Relaxed structures: amorphous SiO2/HfO2 with an oxide layer of 75% Sc and 25% Dy

Each slab has the added oxide between SiO2 below and HfO2 above. Learned potentials melted, quenched and relaxed it. DFT then relaxed only its middle, for up to 12 steps.

A slab (Dy2Hf24O108Sc6Si24), relaxed in r2SCAN:
164
Lattice="10.5 0 0 0 10.5 0 0 0 29" pbc="T T F"
O 7.487 4.775 5.292
O 4.785 4.361 5.401
O 6.222 2.207 5.564
O 9.976 4.324 5.725
O 2.153 3.563 5.761
Si 6.265 3.812 5.85
O 9.567 6.902 5.757
O 1.538 8.068 5.977
O 0.274 1.742 6.051
Si 8.825 5.439 6.054
O 9.984 9.557 6.146
O 6.051 10.086 6.124
O 8.296 1.01 6.217
Si 0.625 3.317 6.295
Si 3.409 4.463 6.284
O 2.889 5.972 6.306
O 4.306 8.141 6.381
Si 6.728 1.001 6.548
Si 10.488 8.053 6.495
Si 9.77 0.587 6.638
Si 2.859 7.511 6.745
Si 5.507 8.925 7.127
O 6.395 3.799 7.47
O 8.242 5.737 7.541
O 6.797 7.999 7.565
O 0.604 3.731 7.849
O 3.838 4.085 7.818
O 0.049 7.833 8.146
O 9.853 0.628 8.245
O 6.477 1.127 8.175
O 2.609 7.785 8.329
Si 7.15 6.618 8.358
O 4.895 9.647 8.445
Si 5.287 4.387 8.48
O 5.663 5.964 8.546
Si 1.291 8.221 9.137
Si 5.869 0.154 9.3
Si 0.489 3.485 9.473
O 1.281 9.809 9.474
Si 0.223 0.53 9.579
O 7.885 7.059 9.685
O 0.957 1.95 9.8
O 4.9 3.813 9.956
O 9.499 3.774 10.066
O 4.799 0.907 10.221
O 7.099 10.132 10.252
O 1.43 4.41 10.433
O 1.337 7.436 10.559
O 9.658 0.297 10.739
O 7.081 4.313 10.78
Si 8.603 4.306 11.335
Si 8.044 7.14 11.268
Si 8.348 10.098 11.331
Si 5.639 3.871 11.393
O 3.877 7.098 11.431
O 8.949 5.88 11.723
O 8.725 8.546 11.65
Si 4.796 1.029 11.809
Si 2.283 7.119 11.814
O 6.552 7.186 11.891
Si 1.729 4.203 12.031
O 5.558 2.424 12.171
O 3.048 3.337 12.268
O 3.308 0.619 12.351
Si 5.137 6.654 12.409
O 5.187 5.038 12.452
O 8.525 3.443 12.644
O 1.827 5.757 12.624
O 5.516 10.286 12.597
O 8.127 0.365 12.742
O 0.686 3.375 12.971
O 2.158 8.14 13.061
O 0.441 0.603 13.316
Sc 2.099 1.89 13.296
Sc 3.744 9.375 13.436
O 4.839 7.446 13.807
Dy 9.354 2.212 14.065
Hf 6.814 0.102 14.243
Si 0.633 10.12 14.584
Sc 1.568 6.887 14.828
O 0.103 8.62 14.82
O 2.264 10.045 14.795
O 7.54 1.598 15.106
O 7.44 8.975 15.113
O 4.86 10.028 15.107
O 2.82 1.974 15.196
O 10.404 0.58 15.698
O 10.324 6.263 15.687
Dy 5.553 7.962 15.846
O 2.411 5.309 15.863
Sc 9.024 8.011 16.079
O 3.126 7.767 16.158
Hf 3.419 0.302 16.337
O 10.012 3.217 16.282
Sc 3.074 3.493 16.416
O 7.292 6.811 16.407
O 4.308 1.876 17.233
Hf 10.492 1.621 17.333
Hf 10.146 5.094 17.268
O 9.007 9.477 17.507
O 4.273 4.683 17.611
Hf 3.158 6.451 17.644
O 1.767 0.084 17.671
O 1.625 2.821 17.801
O 8.235 4.575 17.923
O 4.819 9.919 17.854
O 9.381 6.88 18.062
O 5.182 7.095 18.127
O 1.414 5.559 18.276
Hf 7.469 6.469 18.319
O 8.915 1.539 18.641
Hf 4.889 1.323 19.047
O 2.933 8.027 19.081
O 6.269 2.754 19.243
Hf 8.464 9.999 19.222
O 7.131 8.277 19.308
Hf 5.129 8.728 19.395
Hf 1.776 9.585 19.382
Sc 8.313 3.344 19.452
Hf 1.792 3.946 19.471
O 10.284 3.993 19.533
Hf 5.009 4.326 19.453
O 3.6 2.773 19.695
O 6.484 0.117 19.878
O 10.388 10.221 19.938
O 3.432 0.018 19.989
O 6.718 5.332 19.953
O 3.297 5.361 19.991
O 1.538 4.026 21.587
O 5.04 4.023 21.585
O 8.535 4.025 21.584
O 1.542 9.276 21.591
O 5.036 9.274 21.585
O 8.537 9.274 21.588
O 1.538 1.304 21.783
O 5.036 1.303 21.784
O 8.537 1.301 21.782
O 1.538 6.554 21.782
O 5.038 6.552 21.779
O 8.538 6.553 21.782
Hf 3.287 0.189 22.073
Hf 6.785 0.19 22.07
Hf 10.287 0.191 22.072
Hf 3.288 5.44 22.068
Hf 6.787 5.44 22.068
Hf 10.287 5.441 22.069
Hf 1.537 2.777 23.172
Hf 5.037 2.777 23.172
Hf 8.536 2.778 23.169
Hf 1.539 8.025 23.174
Hf 5.038 8.026 23.17
Hf 8.538 8.026 23.173
O 3.288 4.072 23.544
O 6.787 4.074 23.546
O 10.284 4.073 23.543
O 3.291 9.321 23.55
O 6.785 9.323 23.544
O 10.287 9.322 23.547
O 3.285 1.63 23.599
O 6.787 1.631 23.594
O 10.287 1.632 23.596
O 3.289 6.879 23.595
O 6.788 6.881 23.594
O 10.289 6.88 23.596

A slab (Dy2Hf24O108Sc6Si24), relaxed in r2SCAN:
164
Lattice="10.5 0 0 0 10.5 0 0 0 29" pbc="T T F"
O 8.751 1.072 5.291
O 0.899 1.515 5.408
O 9.747 3.645 5.499
O 7.981 8.925 5.569
O 6.188 0.344 5.769
O 3.649 1.097 5.823
O 9.071 6.394 5.775
Si 9.928 2.061 5.879
Si 7.746 10.481 6.008
O 7.373 4.471 6.148
Si 8.949 4.845 6.28
Si 2.13 1.106 6.407
Si 8.864 7.868 6.45
O 10.311 8.581 6.529
Si 5.07 1.144 6.621
O 5.533 2.681 6.788
O 1.906 10.106 6.983
Si 6.373 3.944 7.298
O 9.815 1.931 7.508
O 2.064 2.247 7.54
O 8.029 0.079 7.614
O 5.334 5.141 7.639
Si 0.784 9.171 7.666
O 9.45 4.824 7.837
O 8.181 7.773 7.935
O 4.922 0.519 8.121
Si 9.256 0.728 8.447
O 1.421 7.861 8.352
O 7.304 3.575 8.592
O 10.433 10.126 8.679
O 3.167 4.187 8.788
Si 4.35 5.271 8.908
Si 2.384 2.801 9.003
O 3.718 6.763 8.987
Si 8.517 4.504 9.133
O 0.926 3.066 9.527
Si 7.941 7.464 9.534
Si 2.635 7.834 9.494
Si 4.114 0.319 9.561
O 3.34 9.344 9.634
O 7.933 5.886 9.671
O 8.76 1.344 9.85
O 3.075 1.565 9.758
O 5.307 4.896 10.105
O 6.521 7.842 10.322
O 9.252 3.939 10.447
O 9.113 8.078 10.542
O 5.011 0.64 10.906
Si 0.231 3.483 10.879
O 2.049 7.173 10.872
Si 9.019 1.399 11.458
O 1.118 4.641 11.494
O 0.072 2.053 11.701
Si 5.094 4.766 11.68
O 8.919 10.335 11.824
Si 2.081 5.889 11.918
Si 6.287 7.417 11.913
O 5.316 3.217 12.024
O 3.589 5.277 11.994
Si 8.904 8.757 12.015
Si 4.779 1.659 12.191
O 6.219 5.815 12.233
O 8.166 2.198 12.532
O 4.958 8.003 12.641
O 3.232 1.892 12.732
O 7.574 8.085 12.66
O 1.529 6.281 13.335
O 9.915 8.704 13.343
O 5.502 1.136 13.529
Sc 1.543 1.924 13.821
O 0.04 3.276 14.155
Si 4.447 7.735 14.179
O 10.46 0.622 14.353
Sc 8.909 2.129 14.38
O 2.989 8.43 14.423
Si 9.51 9.828 14.572
O 8.075 0.09 14.667
O 4.554 6.215 14.691
Sc 4.273 1.95 14.841
Dy 0.89 7.501 14.878
O 2.665 0.741 15.146
O 2.487 3.442 15.119
O 5.266 8.686 15.257
O 9.878 5.963 15.696
Hf 0.506 4.352 15.781
O 9.577 8.836 15.837
Sc 3.743 4.901 15.886
Sc 6.747 9.858 15.988
Hf 3.415 9.672 16.072
O 5.185 0.565 16.222
O 5.019 3.211 16.246
O 1.977 5.93 16.174
O 9.121 2.854 16.317
O 1.718 8.672 16.663
Dy 8.952 7.263 17.367
O 7.003 8.605 17.589
O 7.372 0.652 17.695
O 0.916 3.711 17.68
Hf 5.439 1.901 17.796
O 4.008 8.494 17.838
O 3.373 0.587 17.899
O 3.917 5.85 17.873
O 7.239 5.975 17.93
Hf 2.203 7.199 17.946
O 0.25 1.012 18.133
Hf 8.879 2.053 18.103
O 0.335 6.482 18.216
Sc 5.616 7.223 18.329
Hf 2.02 2.118 18.521
O 6.933 3.052 18.545
O 3.951 3.002 18.638
O 9.167 8.847 19.075
O 9.25 3.593 19.321
O 1.902 8.791 19.382
Hf 7.301 9.826 19.358
Hf 7.468 4.779 19.479
Hf 0.326 4.88 19.465
Hf 3.805 9.811 19.473
Hf 0.24 9.989 19.511
Hf 3.683 4.721 19.584
O 5.484 0.708 19.697
O 5.618 8.639 19.798
O 1.912 3.542 19.949
O 2.177 6.075 19.904
O 8.907 0.747 19.954
O 2.047 0.767 20.042
O 5.541 5.692 19.95
O 9.046 5.974 20.02
O 0.291 4.83 21.619
O 3.783 4.822 21.616
O 7.285 4.824 21.614
O 0.284 10.079 21.614
O 3.785 10.074 21.612
O 7.289 10.073 21.613
O 0.287 2.107 21.805
O 3.786 2.1 21.809
O 7.288 2.1 21.808
O 3.786 7.349 21.811
O 7.288 7.35 21.809
O 0.288 7.355 21.808
Hf 2.034 0.989 22.094
Hf 5.536 0.987 22.096
Hf 9.038 0.987 22.098
Hf 2.036 6.237 22.103
Hf 5.536 6.236 22.1
Hf 9.039 6.238 22.099
Hf 0.288 3.573 23.2
Hf 3.786 3.571 23.2
Hf 7.287 3.571 23.198
Hf 0.288 8.825 23.198
Hf 3.788 8.823 23.197
Hf 7.289 8.822 23.197
O 2.035 2.423 23.624
O 5.537 2.423 23.622
O 9.039 2.424 23.626
O 2.037 4.866 23.579
O 5.535 4.864 23.572
O 9.034 4.865 23.57
O 2.037 7.677 23.627
O 5.537 7.674 23.623
O 9.038 7.674 23.625
O 2.035 10.117 23.567
O 5.536 10.115 23.569
O 9.035 10.116 23.573

A slab (Dy2Hf24O108Sc6Si24), relaxed in r2SCAN:
164
Lattice="10.5 0 0 0 10.5 0 0 0 30" pbc="T T F"
O 8.5 3.417 5.413
O 6.526 1.433 5.931
Si 7.221 2.867 6.333
O 3.839 0.305 6.501
O 5.876 3.805 6.545
Si 9.366 3.855 6.803
Si 5.399 0.698 6.898
O 0.466 3.497 7.022
O 9.153 5.465 6.955
O 6.089 9.77 7.165
O 1.533 9.385 7.352
Si 2.679 0.043 7.649
O 3.312 3.668 7.646
O 8.234 2.994 7.685
O 7.688 7.738 7.743
O 1.906 1.447 7.881
Si 1.785 3.06 7.948
Si 4.943 3.433 7.856
O 5.182 1.82 8.088
Si 8.811 6.591 8.076
O 10.291 7.312 8.268
Si 6.584 8.789 8.333
Si 1.046 8.331 8.531
O 5.672 4.279 9.036
O 2.461 7.602 8.974
O 5.242 8.067 8.955
O 3.459 9.999 8.995
O 8.081 5.749 9.273
O 1.367 3.552 9.444
O 7.314 9.8 9.382
Si 3.756 8.474 9.527
O 0.505 9.265 9.745
Si 7.032 4.667 9.893
O 7.946 3.372 10.235
O 8.604 0.85 10.926
Si 7.863 9.915 10.854
Si 1.239 3.477 11.068
O 3.788 8.287 11.128
O 8.854 8.664 11.058
O 6.473 5.339 11.248
Si 10.455 8.768 11.185
Si 8.676 2.413 11.289
O 0.476 7.249 11.329
O 10.283 2.795 11.493
O 2.431 2.619 11.787
O 1.235 4.858 11.943
O 6.715 9.622 11.959
O 0.291 9.754 12.388
O 4.665 3.882 12.478
O 7.828 2.593 12.639
Si 5.639 5.175 12.617
Si 0.974 6.371 12.586
Si 3.768 7.755 12.662
Si 3.668 2.668 12.927
O 4.864 6.569 12.893
O 4.492 1.238 12.967
O 2.372 7.051 13.061
Si 7.275 9.093 13.408
O 3.961 9.11 13.592
O 7.351 7.547 13.7
O 6.76 4.802 13.792
O 10.41 6.324 13.767
O 8.658 9.843 13.757
Si 10.39 10.353 13.904
O 1.378 0.726 13.98
Si 7.66 3.392 14.027
Si 4.698 0.032 14.066
Dy 0.695 2.861 14.118
O 2.972 3.016 14.327
O 9.085 4.024 14.444
O 6.258 10.041 14.39
Sc 8.579 6.156 14.542
O 9.661 1.289 14.55
O 6.916 2.409 15.058
O 0.233 9.258 15.085
Sc 7.999 0.56 15.43
Sc 2.159 10.012 15.426
O 4.036 0.511 15.452
O 1.048 3.237 16.183
O 8.521 7.1 16.262
O 2.275 8.206 16.33
Dy 3.105 2.507 16.605
O 5.002 8.029 16.614
Sc 10.46 7.95 16.715
O 1.718 0.615 16.941
O 8.184 9.617 16.885
O 4.9 3.738 17.034
O 8.32 1.617 17.092
Sc 9.87 2.917 17.148
Sc 6.714 2.981 17.127
O 8.31 4.25 17.095
Si 3.519 7.832 17.267
Hf 6.884 7.989 17.279
O 0.538 6.215 17.358
O 3.318 6.323 17.855
O 6.567 6.294 18.289
O 0.118 9.122 18.424
O 3.438 8.94 18.557
O 6.393 1.339 18.668
O 10.216 1.378 18.688
O 2.937 3.91 18.704
Hf 8.231 0.203 18.756
O 3.308 1.226 18.78
O 10.232 4.077 18.825
Hf 4.842 5.1 18.824
Hf 1.451 5.37 18.832
O 6.544 9.313 18.76
Hf 1.385 0.225 18.896
Hf 8.301 5.196 18.909
O 6.612 3.942 18.979
Hf 4.907 0.005 19.28
O 9.101 6.91 19.39
O 1.441 6.909 20.087
O 4.439 6.522 20.167
O 8.345 1.707 20.315
Hf 10.213 8.254 20.282
Hf 3.12 2.694 20.386
Hf 10.175 2.741 20.4
Hf 3.21 7.945 20.446
O 1.396 1.599 20.496
Hf 6.552 2.617 20.464
O 8.78 9.629 20.47
O 4.884 1.492 20.728
O 4.798 4.029 20.68
O 1.474 9.448 20.691
O 1.389 4.147 20.793
O 8.444 4.245 20.764
O 4.627 9.405 20.847
O 3.136 8.268 22.447
O 3.134 3.016 22.456
O 6.631 3.02 22.459
O 10.137 3.024 22.454
O 6.635 8.272 22.451
O 10.135 8.273 22.455
O 3.137 0.295 22.649
O 6.637 0.299 22.644
O 10.137 0.3 22.641
O 3.135 5.542 22.643
O 6.637 5.546 22.646
O 10.134 5.551 22.652
Hf 1.382 4.431 22.938
Hf 4.885 4.427 22.937
Hf 8.386 4.434 22.939
Hf 1.386 9.682 22.933
Hf 4.887 9.681 22.933
Hf 8.387 9.683 22.934
Hf 3.136 1.765 24.04
Hf 6.637 1.765 24.039
Hf 10.137 1.767 24.036
Hf 3.136 7.015 24.031
Hf 6.636 7.018 24.034
Hf 10.136 7.021 24.04
O 1.382 3.059 24.412
O 4.881 3.06 24.416
O 8.388 3.059 24.41
O 1.388 8.311 24.406
O 4.885 8.31 24.405
O 8.385 8.312 24.407
O 1.384 0.617 24.462
O 4.889 0.618 24.461
O 8.387 0.617 24.462
O 1.388 5.87 24.463
O 4.886 5.869 24.457
O 8.383 5.87 24.468

A slab (Dy2Hf24O108Sc6Si24), relaxed in r2SCAN:
164
Lattice="10.5 0 0 0 10.5 0 0 0 29" pbc="T T F"
O 1.021 2.878 5.387
O 8.848 3.365 5.367
O 9.662 0.844 5.518
O 8.934 8.699 5.515
O 3.728 3.622 5.553
O 1.872 5.429 5.574
O 8.555 5.945 5.597
O 6.349 4.383 5.849
O 5.6 1.878 5.855
Si 10.038 2.383 5.907
Si 2.183 3.877 5.983
Si 7.954 4.515 6.113
O 3.03 7.819 6.201
Si 8.817 10.15 6.249
Si 5.149 3.364 6.301
Si 9.135 7.288 6.316
O 4.617 9.996 6.37
O 7.244 10.468 6.366
Si 1.817 6.752 6.529
O 0.26 7.228 6.494
Si 5.798 0.552 6.746
Si 4.233 8.568 7.036
O 5.679 7.827 7.231
O 10.024 2.492 7.535
O 2.139 3.711 7.604
O 8.171 4.303 7.729
O 8.223 7.359 7.675
O 9.385 9.998 7.751
O 4.959 3.397 7.929
O 2.187 6.271 8.041
O 5.723 0.973 8.328
Si 6.803 7.678 8.4
Si 9.48 3.697 8.477
O 1.15 9.013 8.548
O 0.044 4.913 8.579
Si 1.66 4.864 8.636
O 3.749 8.803 8.55
Si 10.202 9.527 9.032
Si 5.297 2.358 9.11
O 6.779 9.023 9.246
O 6.559 6.447 9.473
Si 2.465 8.899 9.497
O 9.284 3.06 9.925
O 10.4 0.303 10.005
O 3.961 2.408 10.043
O 9.571 8.405 10.005
O 6.462 2.785 10.132
O 2.268 4.592 10.13
O 2.44 10.234 10.442
O 1.502 2.193 10.599
O 2.48 7.678 10.582
Si 2.77 3.149 10.826
Si 1.184 0.663 10.882
O 8.508 5.249 10.914
Si 7.221 6.183 10.919
Sc 6.394 9.342 11.094
O 7.091 0.567 11.4
Si 9.105 3.796 11.363
Si 6.764 2.109 11.613
O 7.698 7.656 11.565
Si 9.307 8.158 11.593
O 4.619 8.798 11.755
O 6.157 5.603 11.959
Si 3.328 7.924 11.997
O 8.031 2.95 12.219
O 10.481 3.936 12.17
O 10.247 7.066 12.188
Dy 1.364 5.739 12.301
O 2.878 3.492 12.4
O 3.728 6.323 12.357
O 9.218 9.568 12.423
O 0.884 0.533 12.49
O 5.516 2.226 12.596
Si 5.121 6.024 13.139
O 2.2 8.091 13.11
Si 10.221 10.331 13.458
Dy 0.972 2.788 13.95
Sc 4.386 2.939 13.914
O 5.701 7.194 14.075
O 5.16 4.78 14.176
O 1.296 4.992 14.271
O 9.908 1.111 14.439
O 2.823 1.798 14.627
O 0.127 9.235 14.56
O 8.978 5.47 14.665
Sc 7.085 5.715 15.008
O 3.86 9.27 14.976
Sc 1.944 8.543 15.067
O 5.173 2.193 15.722
Hf 0.008 5.392 15.816
Hf 3.697 0.544 15.95
Sc 5.308 8.345 15.983
O 0.656 3.477 16.249
Sc 10.33 0.045 16.326
O 1.278 6.977 16.308
O 7 7.209 16.286
O 1.842 10.164 16.277
O 6.982 4.552 16.655
O 5.689 10.162 16.66
O 8.925 9.47 17.089
Hf 6.395 2.784 17.154
O 9.315 5.492 17.575
O 3.831 8.048 17.608
O 3.148 1.526 17.698
O 7.852 1.555 17.721
O 0.233 1.28 17.943
Hf 1.566 2.838 17.926
O 2.768 4.828 17.93
Hf 7.362 6.333 18.071
Hf 2.247 6.748 18.094
Hf 7.333 9.982 18.098
O 5.715 5.589 18.741
O 6.479 8.179 18.655
O 5.289 2.944 18.771
O 0.324 3.383 19.34
O 0.781 6.512 19.313
O 5.59 10.466 19.319
Hf 9.28 1.717 19.358
Hf 4.614 8.601 19.45
Hf 4.135 1.297 19.485
Hf 4.197 4.705 19.457
Hf 9.859 5.179 19.524
O 3.448 6.713 19.841
O 8.333 10.469 19.803
O 2.974 3.044 19.906
O 8.309 3.342 19.871
O 8.289 6.436 19.858
O 3.147 10.054 19.87
O 9.53 1.438 21.533
O 9.53 4.933 21.537
O 9.53 8.439 21.535
O 4.282 1.441 21.553
O 4.28 4.939 21.552
O 4.283 8.435 21.551
O 1.754 1.437 21.74
O 7.001 1.434 21.737
O 1.756 4.934 21.742
O 7.001 4.936 21.73
O 1.757 8.438 21.742
O 7.002 8.434 21.727
Hf 2.872 3.185 22.038
Hf 8.119 3.186 22.015
Hf 2.873 6.687 22.035
Hf 8.12 6.685 22.015
Hf 2.871 10.188 22.034
Hf 8.118 10.185 22.014
Hf 0.278 1.435 23.123
Hf 5.537 1.433 23.134
Hf 0.282 4.932 23.125
Hf 5.538 4.935 23.131
Hf 0.281 8.436 23.122
Hf 5.539 8.432 23.13
O 4.243 3.189 23.512
O 6.686 3.186 23.548
O 9.487 3.184 23.49
O 4.242 6.686 23.511
O 6.686 6.685 23.546
O 9.488 6.686 23.489
O 4.242 10.188 23.506
O 6.685 10.179 23.548
O 9.486 10.191 23.488
O 1.429 3.182 23.559
O 1.428 6.685 23.552
O 1.427 10.185 23.555

A slab (Dy2Hf24O108Sc6Si24), relaxed in r2SCAN:
164
Lattice="10.5 0 0 0 10.5 0 0 0 29" pbc="T T F"
O 0.058 4.29 5.221
O 0.013 8.662 5.213
O 9.067 2.102 5.33
O 8.322 10.027 5.292
O 1.52 6.485 5.464
O 8.272 7.332 5.487
O 6.614 1.457 5.611
O 2.605 4.09 5.586
O 2.578 8.879 5.553
O 8.034 4.657 5.683
Si 9.26 3.594 5.89
Si 1.286 8.006 5.941
Si 9.034 8.709 5.862
Si 8.101 0.973 5.966
Si 1.323 4.971 5.961
O 4.821 10.1 5.976
O 4.25 2.17 6.07
O 4.728 7.453 6.107
O 4.949 4.838 6.409
Si 3.943 8.838 6.403
Si 5.319 1.043 6.466
Si 3.852 3.66 6.498
Si 8.076 6.075 6.49
Si 5.199 6.271 7.113
O 6.773 6.34 7.374
O 9.481 3.463 7.507
O 9.126 8.83 7.487
O 8.233 0.871 7.589
O 1.112 4.947 7.589
O 9.29 6.03 7.572
O 1.049 8.034 7.554
O 3.565 8.89 7.982
O 5.707 0.946 8.056
O 3.523 3.583 8.059
Si 10.117 4.784 8.211
Si 10.39 8.672 8.49
O 4.507 6.543 8.56
Si 7.152 0.854 8.807
O 1.491 1.993 8.835
O 0.37 10.143 8.831
Si 4.096 7.947 9.222
Si 2.712 3.039 9.314
Si 0.985 0.759 9.742
O 7.139 2.154 9.779
O 9.882 4.647 9.77
O 10.103 7.775 9.807
O 7.315 10.048 9.757
O 5.476 8.281 9.99
O 3.818 2.234 10.229
O 2.947 7.885 10.34
O 2.289 4.215 10.352
O 2.232 0.194 10.617
O 10.285 1.26 10.69
Si 6.127 9.537 10.738
O 4.952 0.117 10.819
Si 3.612 0.896 11.124
Sc 6.215 3.319 11.085
O 4.779 4.723 11.227
Si 9.518 4.617 11.327
Si 10.13 7.619 11.417
Si 3.243 4.667 11.647
O 8.001 4.261 11.73
O 10.066 6.046 11.895
Si 2.554 7.719 11.908
O 0.02 3.502 12.039
O 0.993 8.212 12.029
Si 10.193 1.892 12.145
O 2.539 6.094 12.143
O 8.943 8.425 12.085
O 6.573 9.271 12.249
O 3.435 1.16 12.684
O 8.748 1.705 12.845
O 5.974 2.748 12.995
O 2.905 3.781 12.984
O 3.292 8.584 13.018
O 0.579 1.069 13.229
Si 7.74 8.625 13.156
Sc 7.841 3.41 13.784
O 7.258 7.237 13.782
Dy 1.082 4.993 13.871
Sc 4.265 2.559 14.039
Dy 2.337 10.29 14.011
O 9.444 4.562 14.332
O 8.251 9.636 14.313
Hf 9.443 0.663 14.561
O 4.167 5.78 14.561
Hf 5.986 6.284 14.955
O 1.456 6.798 15.027
O 6.763 4.436 15.136
O 3.813 0.764 15.164
O 8.64 2.191 15.452
O 0.565 0.155 15.649
O 1.151 3.802 15.692
Hf 3.164 6.902 15.87
O 5.064 7.995 15.853
O 4.595 3.046 16.068
Sc 9.661 3.907 16.177
Sc 4.304 1.208 16.982
O 5.919 5.976 16.994
Hf 6.096 3.908 17.089
O 2.362 8.303 17.243
O 2.717 5.603 17.381
O 10.24 8.73 17.506
Hf 0.591 0.49 17.645
O 2.395 1.627 17.601
Sc 1.697 3.526 17.567
O 8.154 4.09 17.6
O 10.377 5.371 17.718
Hf 5.947 8.033 17.708
O 6.522 1.966 17.783
O 10.355 2.5 17.796
O 4.526 9.887 17.942
Hf 0.803 7.129 18.008
O 7.822 7.114 18.308
O 9.218 0.365 18.424
O 6.987 9.487 18.562
Hf 8.257 2.168 18.662
O 5.008 4.113 18.819
O 4.57 7.364 18.948
Hf 8.801 8.887 18.968
Hf 3.2 8.967 18.991
Hf 8.781 5.536 19.127
Hf 3.67 5.471 19.198
O 1.419 10.141 19.294
O 2.161 4.131 19.587
O 10.095 7.258 19.633
O 2.145 7.063 19.74
O 7.6 3.897 19.906
O 7.978 1.366 20.556
O 0.149 1.86 20.78
O 10.266 5.025 20.832
O 3.255 9.725 20.847
O 8.104 6.205 20.962
O 8.276 9.036 21.018
O 4.687 5.419 21.078
O 5.591 8.793 21.16
Hf 1.194 3.588 21.324
Hf 6.178 3.9 21.345
Hf 6.62 0.139 21.427
Hf 1.48 0.242 21.359
O 5.484 1.979 21.5
Hf 1.086 6.849 21.581
O 0.628 8.818 21.696
O 2.507 2.139 21.851
Hf 6.758 7.322 22.107
Hf 9.178 1.824 22.27
O 2.122 5.045 22.33
O 7.811 3.319 22.391
Hf 8.967 5.132 22.487
Hf 3.966 8.959 22.562
Hf 9.351 9.102 22.728
O 6.689 5.395 22.793
O 2.67 7.372 22.788
O 8 0.28 22.935
O 10.499 0.374 22.88
Hf 4.093 1.729 22.933
O 10.274 3.512 22.913
Hf 3.976 5.632 22.893
O 10.05 6.792 22.973
O 2.771 0.021 23.092
O 5.284 0.04 23.053
O 5.055 7.345 23.326
O 4.424 3.679 23.407
O 7.817 8.08 23.5

A slab (Dy2Hf24O108Sc6Si24), relaxed in r2SCAN:
164
Lattice="10.5 0 0 0 10.5 0 0 0 29" pbc="T T F"
O 4.976 3.59 5.439
O 7.311 4.863 5.491
O 5.118 6.359 5.499
O 5.819 0.955 5.64
O 6.064 8.851 5.551
O 8.697 2.614 5.745
O 8.28 0.032 5.772
O 0.345 1.408 5.818
O 3.318 1.573 5.918
Si 5.746 4.946 5.955
Si 4.845 2.131 6.191
O 9.864 5.05 6.249
Si 5.002 7.804 6.229
O 3.46 8.271 6.154
Si 6.719 10.214 6.176
Si 9.296 1.217 6.321
Si 8.514 4.124 6.303
Si 1.825 1.175 6.495
O 1.703 10.051 6.501
O 1.164 7.209 6.706
Si 2.095 8.552 6.981
Si 0.31 5.913 7.28
O 5.679 4.941 7.588
O 5.481 2.404 7.701
O 1.847 2.175 7.783
O 7.958 3.794 7.8
O 5.318 7.782 7.829
O 6.62 9.999 7.813
O 9.252 0.925 7.951
O 1.253 4.799 8.013
Si 6.4 3.652 8.272
O 9.771 6.56 8.306
O 2.117 8.838 8.58
Si 1.799 3.466 8.762
Si 5.643 9.071 8.762
O 8.858 8.914 8.98
O 4.357 10.012 9.08
Si 9.335 0.002 9.29
O 3.175 3.96 9.489
Si 9.545 7.527 9.606
O 0.436 10.483 9.605
O 0.716 3.016 9.838
O 6.436 3.72 9.85
Si 1.386 9.241 9.929
O 6.138 8.495 10.215
O 3.279 1.648 10.444
O 0.43 7.99 10.378
Si 3.85 0.133 10.518
O 8.685 0.536 10.662
O 5.282 6.087 10.767
O 8.75 6.669 10.787
Si 3.34 3.186 10.898
O 2.552 9.722 10.944
Si 5.883 4.609 11.039
Si 5.564 7.554 11.395
O 5.021 0.304 11.603
Sc 0.292 2.769 11.637
O 4.682 3.71 11.652
O 9.687 4.339 11.876
O 2.193 3.489 12.002
O 7.133 4.888 12.034
Si 8.691 5.559 12.011
O 4.26 8.096 12.194
Sc 9.031 0.247 12.634
O 0.448 0.928 12.608
O 6.602 7.358 12.669
O 7.406 1.249 13.177
Hf 5.367 1.138 13.4
O 8.514 9.047 13.464
O 8.73 6.03 13.58
Si 4.266 8.826 13.667
O 6.087 3.19 13.754
O 3.456 10.201 13.768
Sc 2.473 4.138 13.924
Si 7.141 8.402 13.862
O 5.833 9.446 13.874
Sc 1.917 1.016 13.974
O 3.608 2.247 14.091
Dy 6.419 5.39 14.221
O 0.886 2.936 14.309
O 1.674 5.942 14.291
O 4.258 4.961 14.676
O 3.967 7.775 14.818
Hf 7.609 2.325 14.928
O 9.323 1.209 15.002
Dy 10.216 5.637 15.174
O 7.047 7.518 15.232
O 5.946 1.323 15.435
O 9.304 3.634 15.382
Si 10.405 2.321 15.56
Sc 4.812 3.075 15.561
Hf 3.096 6.317 15.842
O 1.231 1.142 15.899
O 6.721 4.02 15.944
O 2.129 4.423 16.25
O 1.591 7.268 16.87
O 8.648 9.295 17.117
O 4.598 5.973 17.296
Hf 7.136 8.109 17.291
O 10.369 2.525 17.366
O 10.068 5.596 17.423
O 4.933 2.936 17.513
O 5.561 9.231 17.476
O 7.415 6.146 17.709
Hf 1.391 0.973 17.921
Sc 6.295 4.509 17.864
Hf 1.175 4.38 18.015
O 0.78 9.517 17.989
O 3.25 0.502 18.337
Si 1.401 8.017 18.302
O 2.203 2.737 18.698
O 2.911 8.163 18.929
O 8.196 0.795 18.996
O 7.91 4.04 19.03
O 2.254 5.606 18.994
Hf 9.299 9.604 18.969
Hf 8.976 5.958 19.065
Hf 4.516 9.565 19.064
Hf 4.126 2.365 19.166
Hf 9.142 2.468 19.23
Hf 4.057 6.242 19.221
O 8.175 7.934 19.214
O 0.245 7.588 19.422
O 0.179 0.92 19.602
O 5.052 4.371 19.617
O 5.34 0.827 19.709
O 10.404 4.255 19.67
O 5.349 7.756 19.701
O 9.369 2.546 21.299
O 4.118 2.55 21.3
O 4.121 6.043 21.295
O 9.368 6.048 21.295
O 4.118 9.559 21.292
O 9.367 9.558 21.291
O 1.394 2.548 21.499
O 6.644 2.545 21.489
O 1.391 6.045 21.492
O 6.642 6.041 21.496
O 1.391 9.55 21.489
O 6.641 9.545 21.492
Hf 0.275 0.798 21.784
Hf 5.525 0.795 21.781
Hf 0.277 4.295 21.787
Hf 5.525 4.292 21.786
Hf 0.278 7.798 21.779
Hf 5.531 7.793 21.782
Hf 2.862 2.547 22.886
Hf 8.109 2.543 22.882
Hf 2.863 6.045 22.878
Hf 8.114 6.042 22.881
Hf 8.114 9.547 22.878
Hf 2.862 9.55 22.876
O 4.155 7.799 23.248
O 9.405 7.799 23.248
O 1.709 0.795 23.31
O 4.151 0.798 23.255
O 6.958 0.795 23.307
O 9.4 0.795 23.256
O 1.713 4.299 23.313
O 4.153 4.297 23.259
O 6.961 4.291 23.311
O 9.401 4.297 23.255
O 1.716 7.798 23.301
O 6.966 7.793 23.307
